PtAl5 (I4/mcm)

This crystal was modelled from RhAl5 (I4/mcm; itself a constructed crystal) by replacing Rh by Pt.

We optimised the atoms and lattice with plane-wave r2SCAN, keeping the symmetry. For comparison we relaxed it with the hybrid HSE06 and PBEsol.

Computing times, on virtual CPUs of a shared AMD EPYC server
Method | k-points | One run
r2SCAN | 7×7×7 | 45 s on 1 CPU
PBEsol | 7×7×7 | 23 s on 1 CPU
r2SCAN+SOC | 7×7×7 | 38 s on 2 CPUs
HSE06 | 7×7×7 | 34 s on 8 CPUs
HSEsol | 7×7×7 | 31 s on 8 CPUs
One run is the wall time to compute the 12-atom cell from scratch, at fixed geometry with those k-points, plus any analysis of its bands, orbitals and charges, which differs between methods.

The resistivity is only the part that phonons cause in a perfect, ordered crystal, by the Boltzmann equation with harmonic phonons and no thermal expansion. In tests, half of 74 compounds measured 1.1 to 2 times r2SCAN's value, or 1.2 to 2.1 times PBEsol's, in part from their defects. A quarter measured more, carbides often several times as much, and a few about a third less than was computed. Spin-orbit coupling is left out, and can matter with Pt: in tests with Ta, W, Re, Ir and Pt, leaving it out put the resistivity 4 to 36% low. The mean over directions is the inverse of the mean conductivity, and is near a polycrystal's value. HSE06 tends to make a metal's bands too wide and its moments too large, so a GGA is often nearer to measurement.

data_PtAl5
_symmetry_space_group_name_H-M 'I4/mcm'
_symmetry_Int_Tables_number 140
_cell_length_a 6.367
_cell_length_b 6.367
_cell_length_c 9.948
_cell_angle_alpha 90
_cell_angle_beta 90
_cell_angle_gamma 90
loop_
_atom_site_label
_atom_site_fract_x
_atom_site_fract_y
_atom_site_fract_z
Al1 0 0 0
Al2 0.3513 0.1487 0.1417
Pt1 0 0 0.25

At 0 K, r2SCAN finds no imaginary vibration in a supercell of 96 atoms.

Property | Method and value
Formation energy (eV/atom) | r2SCAN gives −0.456, HSE06 gives −0.521, PBEsol gives −0.434
Volume per atom (Å³) | r2SCAN gives 16.80, HSE06 gives 16.81, PBEsol gives 16.72
Resistivity from phonons at 300 K (mean over directions), in μΩ cm | r2SCAN gives 19.5, PBEsol gives 15.6
Bulk modulus (GPa) | PBEsol gives 110

It has no band gap in r2SCAN, and the states at the Fermi level are mainly Al p and Al s. It has none in HSE06 or HSEsol either.